Relaxed structures from a DFT study of gaseous Ti(NH2)(NMe2)2; name: amidobis(dimethylamido)titanium

They can include metastable forms and fragments. An ion may have rearranged or come apart. Learned potentials proposed many of the starting structures.

The neutral form of Ti(NH2)(NMe2)2 (4 C, 14 H, 3 N and 1 Ti atoms, doublet), relaxed in ωB97X-D3(BJ):
22
pbc="F F F"
Ti -0.215 0.57 -0.42
N -0.778 2.05 -1.52
H -0.171 2.664 -2.049
H -1.732 2.351 -1.671
C -1.329 -1.378 1.597
N -1.529 -0.466 0.493
C -2.917 -0.353 0.092
H -0.268 -1.403 1.893
H -1.912 -1.073 2.488
H -1.633 -2.412 1.34
H -3.558 0.019 0.916
H -3.33 -1.326 -0.24
H -3.022 0.349 -0.753
C 2.249 -1.049 0.219
N 1.643 0.169 -0.27
C 2.613 1.155 -0.703
H 1.477 -1.783 0.498
H 2.889 -1.523 -0.552
H 2.883 -0.868 1.11
H 2.107 2.066 -1.065
H 3.284 1.462 0.123
H 3.248 0.776 -1.528

The cation of Ti(NH2)(NMe2)2 (4 C, 14 H, 3 N and 1 Ti atoms, charge +1, singlet), relaxed in ωB97X-D3(BJ):
22
pbc="F F F"
Ti -0.49 -0.055 0.496
N -1.779 -0.57 1.736
H -1.611 -0.852 2.696
H -2.776 -0.624 1.553
C -0.191 0.854 -2.299
N -1.014 0.334 -1.211
C -2.418 0.133 -1.579
H -0.127 0.124 -3.123
H -0.629 1.787 -2.691
H 0.825 1.081 -1.948
H -2.497 -0.588 -2.408
H -2.877 1.085 -1.89
H -2.994 -0.267 -0.73
C 1.562 -0.375 2.377
N 1.275 -0.19 0.952
C 2.469 -0.157 0.114
H 2.06 -1.342 2.554
H 0.636 -0.35 2.973
H 2.215 0.434 2.744
H 3.101 0.71 0.37
H 3.059 -1.076 0.264
H 2.201 -0.099 -0.949

The anion of Ti(NH2)(NMe2)2 (4 C, 14 H, 3 N and 1 Ti atoms, charge -1, triplet), relaxed in ωB97X-D3(BJ):
22
pbc="F F F"
Ti -0.307 0.709 -0.909
N -0.815 2.645 -0.989
H -0.222 3.456 -1.115
H -1.777 2.966 -1.014
C -1.388 -0.343 1.694
N -1.522 -0.376 0.263
C -2.537 -1.305 -0.146
H -0.601 0.373 1.99
H -2.328 -0.034 2.214
H -1.109 -1.335 2.127
H -3.547 -1.057 0.267
H -2.325 -2.353 0.18
H -2.627 -1.318 -1.246
C 1.865 -1.297 -0.147
N 1.539 0.048 -0.535
C 2.705 0.883 -0.617
H 0.946 -1.901 -0.059
H 2.538 -1.811 -0.875
H 2.386 -1.34 0.841
H 2.426 1.913 -0.904
H 3.255 0.952 0.352
H 3.447 0.524 -1.371
